Relaxed point defects in YB4 (P4/mbm)

Each is one defect in a periodic cell, named by the atoms that it adds and removes. Nearby atoms may have rearranged, and its site needn't be the most stable one. Unless it was free, the lattice is the bulk crystal's, which may come from another functional.

One interstitial F atom (B64FY16), relaxed in r2SCAN with the lattice free:
81
Lattice="-7.1166 -7.1166 0 -7.1089 7.1089 0 7.1127 0.0038 -8.0867" pbc="T T T"
B -3.549 -3.566 -7.27
B -7.119 0.004 -7.27
B 0.053 -0.003 -7.263
B -3.555 3.605 -7.263
B 0.626 -4.176 -6.065
B -4.8 -3.827 -6.075
B -2.302 -3.286 -6.069
B -0.619 -2.931 -6.065
B -3.823 -2.304 -6.081
B -7.379 -1.248 -6.075
B -0.261 -1.24 -6.063
B -4.167 -0.615 -6.109
B -5.857 -0.27 -6.081
B -1.232 0.281 -6.086
B -2.924 0.629 -6.11
B -6.838 1.25 -6.069
B 0.282 1.255 -6.059
B -3.271 2.321 -6.086
B 0.629 2.942 -6.074
B -4.793 3.291 -6.063
B -2.298 3.834 -6.059
B -0.61 4.181 -6.074
B -3.274 -4.804 -6.047
B 1.265 -0.259 -5.977
B -8.356 0.278 -6.047
B -3.811 4.817 -5.977
B 4.187 0.63 -5.95
B 2.948 -0.608 -5.76
B -3.553 -3.549 -4.876
B -7.101 0 -4.876
B -0.004 0.009 -4.86
B -3.543 3.548 -4.86
Y -1.298 -4.855 -4.064
Y -5.801 -2.249 -4.072
Y -2.249 -1.29 -4.09
Y -4.842 1.303 -4.09
Y -4.846 -5.81 -4.007
Y -9.362 -1.294 -4.007
Y -1.294 2.258 -4.033
Y -5.797 4.864 -4.025
B -3.547 -3.565 -3.237
B -7.117 0.005 -3.237
B 0.012 0.003 -3.221
B -3.549 3.564 -3.221
B -4.164 -0.612 -2.337
B -3.815 -2.296 -2.12
B -5.848 -0.263 -2.12
B -1.243 0.282 -2.05
B -2.926 0.626 -2.147
B -3.271 2.309 -2.05
B -3.275 -4.792 -2.011
B -6.487 -4.179 -2.032
B -4.796 -3.822 -2.034
B -2.301 -3.278 -2.038
B -7.732 -2.935 -2.032
B -7.374 -1.244 -2.034
B -0.266 -1.244 -2.023
B -11.28 -0.619 -1.988
B 1.256 -0.267 -2.016
B -8.344 0.277 -2.011
B -10.036 0.625 -1.987
B -6.831 1.251 -2.038
B 0.275 1.254 -2.028
B -6.483 2.938 -2.023
B -4.796 3.286 -2.023
B -2.298 3.827 -2.028
B -7.723 4.178 -2.023
B -3.819 4.808 -2.016
B -3.559 -3.508 -0.834
B -7.06 -0.007 -0.834
B -0.006 0.007 -0.828
B -3.545 3.546 -0.828
Y -8.427 -4.875 -0.005
Y -5.918 -2.366 -0.005
Y -9.361 -1.295 -0.005
Y -2.215 -1.295 -0.005
F -4.366 -0.814 -0.005
Y -11.956 1.3 -0.005
Y -4.847 1.337 -0.005
Y -8.402 2.259 -0.005
Y -5.792 4.869 -0.005
